Relaxed point defects in Al2CS (Pna21)

Each is one defect in a periodic cell, named by the atoms that it adds and removes. Nearby atoms may have rearranged, and its site needn't be the most stable one. Unless it was free, the lattice is the bulk crystal's, which may come from another functional.

One interstitial C atom (Al32C17S16, charge +4), loosely relaxed in r2SCAN:
65
Lattice="-6.0141 -7.081 5.7272 6.0141 -7.081 5.7272 -6.0141 7.081 5.7272" pbc="T T T"
Al 0.699 -2.401 2.381
Al -2.321 -1.171 2.387
C -0.458 -0.903 2.834
Al -0.317 -0.65 4.747
Al -3.353 -2.957 4.757
Al -3.714 -6.011 5.191
Al -0.703 -4.711 5.227
Al -3.729 1.205 5.176
Al 2.314 -5.882 5.276
S -2.549 -0.853 5.624
C -5.579 -6.244 5.677
C 0.452 -6.189 5.722
C -2.583 -4.485 5.663
C 3.483 -4.416 5.716
S -5.471 -2.68 5.743
S 0.503 -2.673 5.689
C -5.567 0.899 5.691
C -2.544 2.648 5.691
S -5.488 4.394 5.728
Al -2.725 -4.348 7.549
Al 0.454 -6.687 7.562
Al -5.682 -6.491 7.621
Al 3.41 -4.169 7.635
Al -5.713 0.668 7.619
Al -2.679 2.975 7.599
Al 0.891 -2.427 7.941
Al -2.542 -0.73 7.853
Al 0.696 -9.548 8.101
Al -2.302 -8.228 8.077
Al -5.316 -2.394 8.05
Al -8.245 -1.165 8.061
C 2.549 -9.752 8.574
C -3.448 -9.707 8.571
C -0.434 -8.03 8.584
S -3.508 -6.208 8.595
S 2.502 -6.169 8.552
S -6.391 -4.417 8.577
C -3.028 -2.562 8.588
C -0.713 -1.235 8.603
C -6.377 -0.886 8.572
S -3.584 1.031 8.597
S -6.552 2.642 8.584
S -0.644 -4.072 8.691
C -1.571 -2.429 8.67
Al -3.287 -9.985 10.488
Al -0.314 -7.71 10.505
Al -9.304 -2.899 10.505
Al -6.334 -0.629 10.504
Al -3.325 -2.903 10.696
Al -0.391 -0.735 10.665
Al -0.691 -11.803 10.957
Al -3.698 -5.985 10.997
Al -6.706 -4.719 10.953
Al -0.707 -4.679 11.096
S -2.476 -7.972 11.436
S -5.508 -2.678 11.399
S -8.495 -0.889 11.428
C -5.584 -6.245 11.461
C -2.581 -4.47 11.479
S -2.553 -0.868 11.451
Al -5.701 -6.445 13.364
Al -2.708 -4.206 13.409
C -3.361 -9.731 14.304
S -3.567 -6.303 14.293
S -6.536 -4.5 14.307

One interstitial C atom (Al32C17S16, charge -2), loosely relaxed in r2SCAN:
65
Lattice="-6.0141 -7.081 5.7272 6.0141 -7.081 5.7272 -6.0141 7.081 5.7272" pbc="T T T"
Al -2.262 -1.159 2.316
Al 0.7 -2.408 2.361
C -0.412 -0.868 2.788
Al -3.334 -2.908 4.737
Al -0.315 -0.582 4.706
Al -3.729 -5.902 5.186
Al 2.277 -5.924 5.231
Al -3.721 1.126 5.21
S 0.581 -2.518 5.513
C -2.636 -4.419 5.65
C -5.584 -6.171 5.686
C 3.431 -4.416 5.685
S -5.539 -2.661 5.709
S -2.48 -0.893 5.695
C -2.597 2.656 5.664
S -5.541 4.46 5.707
C 0.45 -6.216 5.802
C -5.536 0.801 5.794
Al -0.679 -4.583 5.885
Al -5.651 -6.43 7.609
Al 3.274 -4.156 7.614
Al -2.65 -4.014 7.586
Al -2.694 2.916 7.596
Al 0.422 -6.606 7.719
Al -5.686 0.624 7.705
C -0.713 -3.862 7.755
Al 0.547 -2.384 7.944
Al 0.702 -9.546 8.072
Al -2.296 -8.226 8.057
Al -5.375 -2.359 8.101
Al -2.293 -1.169 8.093
Al -8.38 -1.144 8.08
C -3.431 -9.724 8.519
C 2.575 -9.715 8.541
S -3.454 -6.152 8.543
S -6.544 -4.399 8.539
C -0.455 -0.794 8.549
S -6.505 2.671 8.493
C -0.44 -8.095 8.589
S 2.633 -6.276 8.561
C -3.534 -2.588 8.589
C -6.527 -0.877 8.607
S -3.511 0.9 8.589
S -0.115 -4.874 9.044
Al -3.318 -9.97 10.444
Al -9.45 -2.935 10.436
Al -0.333 -7.72 10.503
Al -3.348 -2.902 10.494
Al -6.393 -0.576 10.528
Al -0.331 -0.6 10.464
Al -0.712 -11.755 10.945
Al -3.709 -5.908 10.909
Al -6.739 -4.652 10.911
Al -0.702 -4.744 11.163
S -2.507 -7.938 11.408
C -5.582 -6.14 11.385
S -5.541 -2.651 11.423
S -8.562 -0.875 11.411
S -2.508 -0.872 11.409
C -2.596 -4.415 11.456
Al -5.696 -6.416 13.318
Al -2.657 -4.171 13.384
C -3.55 -9.716 14.236
S -3.528 -6.195 14.261
S -6.524 -4.431 14.274

One interstitial C atom (Al32C17S16, charge -4), loosely relaxed in r2SCAN:
65
Lattice="-6.0141 -7.081 5.7272 6.0141 -7.081 5.7272 -6.0141 7.081 5.7272" pbc="T T T"
Al -2.313 -1.155 2.463
Al 0.728 -2.414 2.591
C -0.476 -0.943 3.007
Al -3.008 -2.935 4.958
Al -0.52 -0.962 5.065
Al -3.828 -6.151 5.221
Al 2.285 -5.847 5.211
Al -3.838 1.347 5.218
Al -0.778 -4.443 5.449
S 1.079 -2.682 5.501
S -2.852 -0.528 5.642
C 0.415 -6.08 5.748
C -2.722 -4.754 5.661
C 3.591 -4.478 5.72
C -2.581 2.742 5.681
C -5.64 -6.346 5.804
S -5.469 -2.67 5.753
C -5.653 0.995 5.774
S -5.551 4.413 5.768
C -1.332 -2.591 6.237
Al -2.559 -3.976 7.432
Al 3.334 -4.139 7.62
Al -2.667 2.925 7.611
Al 0.33 -6.411 7.663
Al -2.138 -1.429 7.707
Al -5.678 0.689 7.702
Al -5.69 -6.544 7.759
Al 0.52 -2.428 7.786
Al -2.27 -8.171 8.095
Al -5.294 -2.367 8.109
Al -8.338 -1.159 8.083
Al 0.749 -9.478 8.179
C -3.34 -9.702 8.531
C -0.394 -7.955 8.612
S -3.513 -6.225 8.618
S 2.491 -6.135 8.559
S -6.517 -4.437 8.606
C -3.461 -2.65 8.594
C -6.465 -0.87 8.607
C -0.465 -0.899 8.608
S -3.537 0.982 8.602
S -6.548 2.681 8.641
C 2.598 -9.743 8.705
S -0.529 -4.47 8.669
Al -2.968 -9.998 10.424
Al -9.405 -2.866 10.451
Al -3.398 -2.906 10.508
Al -0.433 -0.706 10.526
Al -6.361 -0.535 10.538
Al -0.243 -7.667 10.555
Al -0.584 -11.835 11.031
Al -3.785 -5.987 10.965
Al -6.76 -4.776 10.958
Al -0.804 -4.647 11.002
S -2.372 -7.924 11.44
S -8.519 -0.938 11.425
C -5.652 -6.302 11.471
C -2.674 -4.435 11.49
S -5.553 -2.649 11.491
S -2.589 -0.893 11.486
Al -5.715 -6.491 13.401
Al -2.7 -4.164 13.435
C -3.539 -9.715 14.239
S -3.532 -6.246 14.284
S -6.478 -4.43 14.34

One interstitial C atom (Al32C17S16, charge +1, atomic moments summing to 0.5 μB), loosely relaxed in r2SCAN:
65
Lattice="-6.0141 -7.081 5.7272 6.0141 -7.081 5.7272 -6.0141 7.081 5.7272" pbc="T T T"
Al 0.671 -2.365 2.361
Al -2.311 -1.129 2.393
C -0.458 -0.886 2.92
Al -3.358 -2.954 4.778
Al -0.39 -0.641 4.854
Al -3.382 -6.068 5.246
Al 2.258 -5.923 5.215
Al -0.666 -4.683 5.225
Al -3.739 1.146 5.216
C 0.421 -6.209 5.718
C -2.522 -4.431 5.734
C 3.264 -4.352 5.717
S -5.552 -2.694 5.708
S 0.435 -2.648 5.712
S -2.584 -0.894 5.694
C -5.589 0.893 5.721
C -2.602 2.64 5.707
S -5.542 4.472 5.699
C -5.101 -6.322 6.152
Al 0.316 -6.463 7.648
Al 3.275 -4.166 7.646
Al -5.699 0.625 7.644
Al -2.742 2.918 7.626
Al -2.662 -4.178 7.666
Al -2.381 -1.173 8.024
Al 0.718 -9.46 8.082
Al -2.287 -8.253 8.126
Al -5.543 -6.4 8.053
Al -5.34 -2.41 8.097
Al 0.686 -2.434 8.054
Al -8.331 -1.161 8.099
C -0.507 -0.962 8.443
C -3.486 -9.713 8.566
C 2.569 -9.727 8.59
C -0.432 -7.985 8.593
S 2.495 -6.198 8.566
S -6.554 -4.404 8.592
S -0.489 -4.431 8.588
C -3.48 -2.675 8.579
C -6.465 -0.899 8.571
S -3.515 0.877 8.576
S -6.51 2.662 8.579
S -3.372 -6.198 8.719
Al -0.521 -0.793 10.33
Al -3.468 -9.92 10.5
Al -0.335 -7.709 10.517
Al -9.377 -2.927 10.496
Al -3.356 -2.936 10.513
Al -6.297 -0.66 10.495
Al -0.988 -11.504 10.79
C -0.065 -13.179 11.032
Al -3.692 -5.935 11.043
Al -6.74 -4.674 10.986
Al -0.711 -4.689 10.97
S -5.498 -2.674 11.439
S -2.524 -7.964 11.469
C -5.586 -6.181 11.451
C -2.561 -4.421 11.479
S -8.41 -0.985 11.459
S -2.547 -0.876 11.45
Al -5.731 -6.463 13.379
Al -2.67 -4.158 13.396
S -6.553 -4.381 14.236
C -3.476 -9.723 14.31
S -3.537 -6.218 14.353

One interstitial C atom (Al32C17S16, charge +3, atomic moments summing to 0.5 μB), loosely relaxed in r2SCAN:
65
Lattice="-6.0141 -7.081 5.7272 6.0141 -7.081 5.7272 -6.0141 7.081 5.7272" pbc="T T T"
Al 0.705 -2.409 2.361
Al -2.304 -1.172 2.4
C -0.432 -0.907 2.828
Al -3.347 -2.989 4.744
Al -0.278 -0.653 4.739
Al -3.734 1.212 5.147
Al -3.7 -5.994 5.228
Al -0.687 -4.718 5.212
Al 2.309 -5.906 5.304
S -2.536 -0.864 5.537
C -5.572 -6.227 5.694
C 0.453 -6.206 5.712
C -2.56 -4.471 5.702
C 3.476 -4.423 5.719
S -5.465 -2.689 5.73
S 0.488 -2.671 5.723
C -5.555 0.873 5.701
C -2.543 2.647 5.693
S -5.503 4.378 5.696
Al -5.67 -6.468 7.636
Al 0.371 -6.532 7.624
Al -2.545 -4.313 7.614
Al 3.389 -4.173 7.642
Al -5.736 0.659 7.619
Al -2.672 2.973 7.604
Al -2.563 -0.69 7.706
Al 0.752 -2.594 8.042
Al -5.307 -2.367 8.042
Al 0.713 -9.512 8.08
Al -2.29 -8.23 8.093
Al -8.299 -1.169 8.068
S 2.547 -6.197 8.547
C 2.565 -9.768 8.563
C -3.45 -9.711 8.578
C -0.423 -8.024 8.574
S -3.502 -6.182 8.59
S -0.444 -4.532 8.58
S -6.399 -4.395 8.576
C -3.097 -2.501 8.593
C -0.74 -1.143 8.63
C -6.42 -0.892 8.57
S -3.584 1.018 8.595
S -6.544 2.644 8.576
C -1.765 -2.097 8.883
Al -3.306 -9.989 10.503
Al -0.305 -7.731 10.497
Al -9.313 -2.899 10.506
Al -6.327 -0.633 10.503
Al -3.287 -2.899 10.674
Al -0.378 -0.717 10.682
Al -6.698 -4.71 10.947
Al -0.694 -11.798 10.957
Al -3.696 -5.976 10.983
Al -0.694 -4.723 10.97
S -2.484 -7.975 11.435
S -5.489 -2.679 11.396
S -8.499 -0.894 11.437
C -5.579 -6.236 11.456
C -2.553 -4.476 11.45
S -2.54 -0.866 11.496
Al -5.73 -6.452 13.364
Al -2.691 -4.216 13.382
C -3.425 -9.741 14.304
S -3.582 -6.293 14.305
S -6.532 -4.483 14.302

One interstitial C atom (Al32C17S16, charge -1, atomic moments summing to 0.5 μB), loosely relaxed in r2SCAN:
65
Lattice="-6.0141 -7.081 5.7272 6.0141 -7.081 5.7272 -6.0141 7.081 5.7272" pbc="T T T"
Al -2.274 -1.156 2.325
Al 0.694 -2.407 2.363
C -0.421 -0.873 2.802
Al -3.353 -2.904 4.726
Al -0.321 -0.585 4.72
Al -3.747 -5.926 5.165
Al 2.27 -5.913 5.239
Al -3.706 1.123 5.225
C -2.66 -4.431 5.623
S 0.57 -2.548 5.556
C -5.591 -6.175 5.693
C 3.431 -4.417 5.694
S -5.533 -2.662 5.714
S -2.487 -0.893 5.695
C -2.586 2.656 5.674
S -5.534 4.46 5.703
C 0.425 -6.187 5.799
Al -0.722 -4.576 5.776
C -5.54 0.816 5.774
Al -2.693 -4.069 7.533
Al -5.66 -6.436 7.615
Al 3.279 -4.154 7.621
Al -2.692 2.919 7.605
Al 0.41 -6.645 7.695
Al -5.683 0.618 7.694
C -0.686 -3.81 7.766
Al 0.588 -2.309 7.979
Al 0.698 -9.559 8.071
Al -2.301 -8.234 8.061
Al -5.344 -2.379 8.098
Al -8.357 -1.149 8.08
Al -2.305 -1.132 8.086
C -3.442 -9.725 8.529
C 2.57 -9.718 8.535
S -3.454 -6.156 8.538
S -6.536 -4.402 8.542
S -6.505 2.665 8.505
C -0.445 -8.109 8.594
S 2.597 -6.262 8.569
C -3.476 -2.616 8.575
C -6.496 -0.892 8.603
C -0.469 -0.774 8.557
S -3.52 0.902 8.592
S -0.162 -4.873 8.995
Al -3.316 -9.975 10.452
Al -0.335 -7.731 10.509
Al -9.419 -2.923 10.454
Al -3.33 -2.907 10.497
Al -6.392 -0.575 10.525
Al -0.349 -0.593 10.474
Al -3.697 -5.912 10.914
Al -6.729 -4.655 10.914
Al -0.714 -11.756 10.952
Al -0.671 -4.708 11.199
S -2.507 -7.944 11.412
C -5.572 -6.144 11.388
S -5.528 -2.646 11.414
S -8.557 -0.876 11.413
S -2.523 -0.868 11.411
C -2.573 -4.42 11.451
Al -5.694 -6.402 13.321
Al -2.655 -4.173 13.385
C -3.535 -9.711 14.253
S -3.52 -6.202 14.256
S -6.525 -4.432 14.281

One interstitial C atom (Al32C17S16, charge -3, atomic moments summing to 0.5 μB), loosely relaxed in r2SCAN:
65
Lattice="-6.0141 -7.081 5.7272 6.0141 -7.081 5.7272 -6.0141 7.081 5.7272" pbc="T T T"
Al -2.323 -1.15 2.433
Al 0.699 -2.406 2.491
C -0.477 -0.935 2.965
Al -3.072 -2.951 4.864
Al -0.531 -0.894 4.99
Al -3.875 -6.147 5.2
Al 2.26 -5.838 5.213
Al -3.831 1.335 5.249
Al -0.859 -4.511 5.396
C 0.389 -6.075 5.74
C -2.794 -4.733 5.669
C 3.539 -4.451 5.735
S -5.491 -2.666 5.728
S -2.856 -0.568 5.653
C -5.687 -6.328 5.774
S 0.982 -2.584 5.791
C -5.657 0.996 5.765
C -2.571 2.717 5.751
S -5.544 4.42 5.757
C -1.303 -2.612 5.989
Al -2.638 -4.134 7.49
Al -2.032 -1.543 7.635
Al -5.71 -6.522 7.728
Al 0.328 -6.407 7.658
Al 3.378 -4.157 7.654
Al -5.658 0.703 7.698
Al -2.682 2.916 7.682
Al 0.726 -9.474 8.15
Al -2.289 -8.189 8.131
Al -5.258 -2.357 8.072
Al 0.79 -2.397 8.069
Al -8.27 -1.142 8.099
C -3.415 -2.675 8.539
C -3.402 -9.702 8.597
C 2.577 -9.741 8.646
C -0.408 -7.949 8.606
S -3.514 -6.224 8.614
S 2.492 -6.137 8.574
S -6.487 -4.437 8.606
S -0.495 -4.42 8.626
C -6.413 -0.862 8.603
C -0.416 -0.944 8.587
S -3.534 0.981 8.622
S -6.55 2.69 8.644
Al -3.118 -9.974 10.505
Al -9.321 -2.863 10.549
Al -3.378 -2.906 10.469
Al -0.464 -0.698 10.508
Al -6.342 -0.549 10.534
Al -0.257 -7.669 10.55
Al -0.635 -11.809 11.009
Al -3.785 -5.98 10.968
Al -6.753 -4.75 10.977
Al -0.8 -4.649 10.98
S -2.389 -7.919 11.452
C -5.657 -6.283 11.454
C -2.665 -4.43 11.461
S -5.545 -2.644 11.46
S -8.516 -0.91 11.467
S -2.605 -0.889 11.461
Al -5.709 -6.503 13.377
Al -2.701 -4.163 13.402
S -3.526 -6.25 14.276
S -6.484 -4.436 14.337
C -3.373 -9.723 14.356

One interstitial Al atom (Al33C16S16, charge +3), loosely relaxed in r2SCAN:
65
Lattice="-6.0141 -7.081 5.7272 6.0141 -7.081 5.7272 -6.0141 7.081 5.7272" pbc="T T T"
Al 0.693 -2.374 2.347
Al -2.289 -1.191 2.383
C -0.437 -0.885 2.846
Al -3.349 -2.932 4.827
Al -0.34 -0.599 4.766
Al -3.851 -5.928 5.105
Al -0.606 -4.494 5.07
Al 2.245 -5.943 5.273
Al -3.706 1.109 5.3
C -5.643 -6.174 5.702
C 3.382 -4.445 5.74
S -5.531 -2.675 5.7
S 0.489 -2.606 5.727
S -2.514 -0.922 5.741
C -5.583 0.896 5.714
C -2.58 2.626 5.743
S -5.542 4.433 5.705
C 0.278 -6.162 5.822
C -2.503 -4.563 5.786
Al -1.58 -6.158 6.704
Al -5.733 -6.438 7.622
Al -5.707 0.619 7.635
Al 3.352 -4.135 7.654
Al -2.744 -4.045 7.722
Al -2.706 2.886 7.667
Al 0.607 -6.445 7.824
Al 0.675 -9.491 8.097
Al -5.359 -2.386 8.087
Al 0.674 -2.359 8.113
Al -8.353 -1.145 8.109
Al -2.34 -1.1 8.122
Al -2.337 -8.33 8.233
C -0.466 -7.901 8.54
S -3.472 -6.201 8.524
S -6.523 2.676 8.532
C -3.49 -9.776 8.612
C 2.544 -9.746 8.624
S 2.635 -6.196 8.645
S -6.508 -4.404 8.58
S -0.511 -4.439 8.575
C -3.504 -2.578 8.618
C -6.49 -0.883 8.569
C -0.478 -0.873 8.584
S -3.568 0.887 8.63
Al -3.372 -9.999 10.541
Al -0.354 -7.696 10.531
Al -9.43 -3.023 10.489
Al -3.369 -2.897 10.539
Al -6.328 -0.692 10.472
Al -0.387 -0.622 10.508
Al -0.774 -11.768 10.946
Al -3.711 -5.927 11
Al -6.733 -4.681 10.958
Al -0.717 -4.681 10.987
S -2.522 -7.968 11.435
C -5.58 -6.174 11.431
C -2.58 -4.42 11.444
S -8.571 -0.866 11.444
S -5.546 -2.646 11.461
S -2.578 -0.872 11.474
Al -5.728 -6.442 13.36
Al -2.721 -4.163 13.366
C -3.479 -9.727 14.32
S -3.53 -6.193 14.28
S -6.546 -4.405 14.308

One interstitial Al atom (Al33C16S16, charge +2, atomic moments summing to 0.4 μB), loosely relaxed in r2SCAN:
65
Lattice="-6.0141 -7.081 5.7272 6.0141 -7.081 5.7272 -6.0141 7.081 5.7272" pbc="T T T"
Al 0.72 -2.341 2.345
Al -2.306 -1.179 2.385
C -0.454 -0.886 2.852
Al -3.347 -2.924 4.822
Al -0.347 -0.59 4.77
Al -0.579 -4.461 5.037
Al -3.873 -5.913 5.098
Al 2.245 -5.939 5.256
Al -3.712 1.12 5.281
C -5.653 -6.178 5.722
C 3.377 -4.437 5.731
S -5.518 -2.705 5.739
S 0.501 -2.59 5.726
S -2.518 -0.917 5.74
C -5.581 0.891 5.722
C -2.589 2.637 5.74
S -5.541 4.438 5.718
C 0.302 -6.158 5.767
C -2.512 -4.532 5.752
Al -1.584 -6.129 6.52
Al -5.689 0.612 7.639
Al -5.733 -6.431 7.652
Al 3.32 -4.154 7.65
Al -2.699 2.923 7.665
Al 0.46 -6.457 7.83
Al -2.72 -4.114 7.753
Al 0.697 -9.516 8.141
Al -5.345 -2.411 8.097
Al 0.669 -2.37 8.138
Al -8.346 -1.157 8.103
Al -2.336 -1.119 8.122
Al -2.304 -8.227 8.204
S -6.498 2.686 8.513
C 2.568 -9.76 8.622
C -3.456 -9.719 8.6
C -0.415 -8 8.628
S -3.562 -6.18 8.595
S 2.57 -6.205 8.622
S -6.539 -4.406 8.59
S -0.491 -4.394 8.604
C -3.488 -2.605 8.614
C -6.477 -0.898 8.56
C -0.478 -0.876 8.597
S -3.546 0.892 8.61
Al -3.347 -9.975 10.524
Al -9.424 -3.004 10.48
Al -3.362 -2.906 10.537
Al -6.303 -0.705 10.458
Al -0.392 -0.627 10.521
Al -0.327 -7.732 10.559
Al -0.779 -11.771 10.956
Al -3.737 -5.924 10.985
Al -6.742 -4.679 10.969
Al -0.714 -4.687 10.976
C -2.58 -4.431 11.446
S -8.589 -0.903 11.424
S -2.516 -7.959 11.453
C -5.599 -6.172 11.454
S -5.535 -2.654 11.474
S -2.581 -0.874 11.473
Al -5.738 -6.444 13.375
Al -2.703 -4.17 13.364
C -3.479 -9.73 14.308
S -3.528 -6.197 14.285
S -6.545 -4.426 14.321

S in place of one Al atom (Al31C16S17, charge +3), loosely relaxed in r2SCAN:
64
Lattice="-6.0141 -7.081 5.7272 6.0141 -7.081 5.7272 -6.0141 7.081 5.7272" pbc="T T T"
Al 0.76 -2.463 2.298
Al -2.396 -1.066 2.293
C -0.364 -0.732 2.723
Al -3.322 -2.902 4.774
Al -0.311 -0.6 4.84
Al 2.284 -5.919 5.205
Al -0.7 -4.682 5.231
Al -3.62 -5.966 5.267
Al -3.7 1.146 5.253
C 0.436 -6.18 5.713
C -2.571 -4.424 5.72
C 3.437 -4.438 5.721
S -5.499 -2.678 5.727
S 0.486 -2.632 5.681
S -2.475 -0.88 5.683
C -5.563 0.88 5.722
C -2.557 2.65 5.739
S -5.515 4.396 5.722
C -5.595 -6.281 5.958
S -5.687 -6.51 7.631
Al 0.313 -6.445 7.637
Al 3.291 -4.186 7.638
Al -2.666 -4.114 7.632
Al -5.685 0.628 7.647
Al -2.668 2.888 7.672
Al 0.71 -9.461 8.107
Al -2.286 -8.273 8.078
Al -5.283 -2.352 8.085
Al 0.7 -2.398 8.106
Al -8.321 -1.15 8.102
Al -2.301 -1.125 8.108
C -3.438 -9.736 8.594
C 2.598 -9.697 8.573
C -0.449 -7.961 8.586
S -3.573 -6.209 8.571
S 2.506 -6.188 8.59
S -6.524 -4.454 8.585
S -0.518 -4.428 8.577
C -3.44 -2.63 8.585
C -6.463 -0.895 8.589
C -0.43 -0.886 8.63
S -3.504 0.88 8.576
S -6.515 2.713 8.583
Al -3.335 -9.977 10.524
Al -0.336 -7.708 10.517
Al -9.328 -2.925 10.514
Al -3.353 -2.932 10.506
Al -6.333 -0.628 10.514
Al -0.391 -0.748 10.559
Al -0.725 -11.694 11.003
Al -3.703 -5.944 11.033
Al -6.708 -4.674 11.022
Al -0.707 -4.723 10.953
C -2.563 -4.439 11.443
S -2.529 -0.872 11.435
S -2.514 -7.958 11.452
C -5.565 -6.176 11.476
S -5.52 -2.659 11.451
S -8.537 -0.889 11.455
Al -5.678 -6.45 13.413
Al -2.673 -4.158 13.376
C -3.444 -9.738 14.315
S -3.522 -6.191 14.367
S -6.475 -4.442 14.381

S in place of one Al atom (Al31C16S17, charge +1), loosely relaxed in r2SCAN:
64
Lattice="-6.0141 -7.081 5.7272 6.0141 -7.081 5.7272 -6.0141 7.081 5.7272" pbc="T T T"
Al 0.705 -2.431 2.378
Al -2.317 -1.158 2.383
C -0.453 -0.965 2.867
Al -3.337 -2.905 4.762
Al -0.313 -0.65 4.787
Al -3.704 -5.932 5.239
Al -3.714 1.156 5.227
Al 2.316 -5.907 5.27
Al -0.707 -4.666 5.258
S -5.503 -2.622 5.59
C -5.559 -6.202 5.73
C 0.446 -6.164 5.729
C -2.582 -4.41 5.731
C 3.466 -4.424 5.736
S 0.509 -2.667 5.727
S -2.516 -0.876 5.726
C -5.583 0.91 5.713
C -2.576 2.643 5.746
S -5.506 4.421 5.718
Al -2.76 -4.158 7.648
Al -5.594 0.709 7.637
Al -5.726 -6.51 7.658
Al 0.292 -6.439 7.658
Al 3.337 -4.221 7.674
Al -2.649 2.938 7.658
Al 0.682 -9.478 8.13
Al -2.32 -8.218 8.094
Al 0.716 -2.394 8.095
Al -8.271 -1.213 8.069
Al -2.28 -1.007 8.078
S -5.256 -2.307 8.16
C -3.443 -9.721 8.594
C 2.557 -9.741 8.562
C -0.468 -7.967 8.567
S -3.532 -6.18 8.582
S 2.429 -6.223 8.586
S -0.577 -4.371 8.579
C -3.578 -2.484 8.574
C -6.258 -0.94 8.573
C -0.427 -0.895 8.595
S -3.484 0.926 8.607
S -6.521 2.623 8.59
S -6.687 -4.718 8.67
Al -3.319 -9.99 10.526
Al -0.331 -7.688 10.489
Al -9.338 -2.927 10.517
Al -0.311 -0.634 10.523
Al -3.398 -2.845 10.602
Al -6.288 -0.642 10.597
Al -0.683 -11.769 10.996
Al -3.714 -5.93 10.958
Al -6.747 -4.768 10.958
Al -0.706 -4.658 10.953
C -2.581 -4.403 11.413
S -8.492 -0.878 11.405
S -2.511 -0.862 11.443
S -2.48 -7.957 11.46
C -5.554 -6.221 11.471
S -5.548 -2.677 11.452
Al -5.642 -6.462 13.391
Al -2.681 -4.17 13.36
C -3.429 -9.749 14.313
S -3.415 -6.241 14.311
S -6.486 -4.437 14.318

S in place of one Al atom (Al31C16S17, charge +2, atomic moments summing to 0.7 μB), loosely relaxed in r2SCAN:
64
Lattice="-6.0141 -7.081 5.7272 6.0141 -7.081 5.7272 -6.0141 7.081 5.7272" pbc="T T T"
Al 0.704 -2.409 2.375
Al -2.315 -1.154 2.384
C -0.453 -0.926 2.866
Al -3.319 -2.908 4.771
Al -0.313 -0.647 4.792
Al -3.705 -5.939 5.232
Al -3.708 1.157 5.226
Al 2.314 -5.918 5.268
Al -0.705 -4.676 5.256
C -5.561 -6.205 5.722
C 0.444 -6.181 5.726
C -2.58 -4.42 5.728
C 3.461 -4.429 5.73
S 0.505 -2.671 5.72
S -5.503 -2.62 5.665
S -2.52 -0.88 5.724
C -5.579 0.916 5.714
C -2.568 2.643 5.735
S -5.509 4.423 5.722
Al -5.697 -6.493 7.648
Al -2.737 -4.194 7.641
Al -5.59 0.709 7.629
Al 0.31 -6.44 7.664
Al 3.33 -4.198 7.659
Al -2.653 2.94 7.652
Al 0.691 -9.48 8.131
Al -2.31 -8.224 8.098
Al 0.703 -2.398 8.088
S -5.256 -2.297 8.128
Al -8.313 -1.199 8.055
Al -2.3 -1.013 8.057
C -3.446 -9.72 8.59
C 2.559 -9.74 8.575
C -0.451 -7.97 8.582
S -3.522 -6.183 8.588
S 2.474 -6.206 8.585
S -6.592 -4.569 8.638
S -0.57 -4.378 8.581
C -3.621 -2.529 8.563
C -6.269 -0.988 8.565
C -0.451 -0.907 8.592
S -3.493 0.913 8.605
S -6.522 2.616 8.591
Al -3.325 -9.995 10.519
Al -0.338 -7.674 10.502
Al -9.345 -2.923 10.519
Al -0.32 -0.644 10.522
Al -3.404 -2.858 10.619
Al -6.299 -0.664 10.616
Al -0.699 -11.793 10.981
Al -3.714 -5.931 10.966
Al -6.733 -4.743 10.981
Al -0.705 -4.651 10.959
C -2.58 -4.408 11.421
S -8.494 -0.882 11.409
S -2.518 -0.874 11.437
S -2.485 -7.958 11.457
C -5.561 -6.213 11.468
S -5.545 -2.681 11.464
Al -5.663 -6.466 13.39
Al -2.683 -4.175 13.369
C -3.438 -9.744 14.314
S -3.431 -6.244 14.308
S -6.486 -4.43 14.325

C in place of one S atom (Al32C17S15, charge -1, atomic moments summing to 0.5 μB), loosely relaxed in r2SCAN:
64
Lattice="-6.0141 -7.081 5.7272 6.0141 -7.081 5.7272 -6.0141 7.081 5.7272" pbc="T T T"
Al 0.702 -2.393 2.369
Al -2.324 -1.161 2.396
C -0.451 -0.9 2.86
Al -3.611 -2.883 4.835
Al -0.34 -0.636 4.792
Al -3.71 -5.943 5.248
Al -0.731 -4.656 5.234
Al 2.344 -5.898 5.254
Al -3.689 1.156 5.253
C -5.569 -6.155 5.736
C 0.44 -6.168 5.721
C -2.62 -4.4 5.712
C 3.507 -4.397 5.737
C -5.486 -2.701 5.738
S 0.493 -2.656 5.733
S -2.521 -0.875 5.712
C -5.546 0.849 5.723
C -2.548 2.662 5.731
S -5.521 4.424 5.72
Al -2.7 -4.168 7.644
Al 0.332 -6.476 7.67
Al -5.698 -6.45 7.657
Al 3.352 -4.159 7.667
Al -5.679 0.631 7.652
Al -2.655 2.917 7.667
Al -5.338 -2.394 7.766
Al 0.687 -9.503 8.073
Al -2.282 -8.23 8.145
Al 0.693 -2.392 8.124
Al -8.318 -1.149 8.094
Al -2.319 -1.144 8.082
C -3.488 -2.638 8.53
C -6.445 -0.909 8.546
C -3.448 -9.727 8.596
C 2.538 -9.734 8.595
C -0.415 -8.002 8.631
S -3.5 -6.208 8.596
S 2.51 -6.195 8.585
S -6.513 -4.436 8.583
S -0.508 -4.435 8.583
C -0.455 -0.886 8.592
S -3.499 0.896 8.597
S -6.52 2.664 8.584
Al -3.318 -9.98 10.532
Al -9.348 -2.897 10.533
Al -3.365 -2.915 10.466
Al -6.306 -0.633 10.474
Al -0.354 -0.572 10.522
Al -0.12 -7.943 10.616
Al -3.688 -5.953 10.968
Al -6.699 -4.683 10.951
Al -0.699 -4.745 10.955
Al -0.517 -11.51 11.088
C -5.562 -6.199 11.448
C -2.565 -4.425 11.436
S -5.514 -2.659 11.421
S -2.525 -0.882 11.443
S -2.457 -7.985 11.452
S -8.491 -0.874 11.46
Al -5.694 -6.443 13.385
Al -2.691 -4.158 13.379
C -3.454 -9.724 14.329
S -3.505 -6.199 14.308
S -6.503 -4.42 14.308
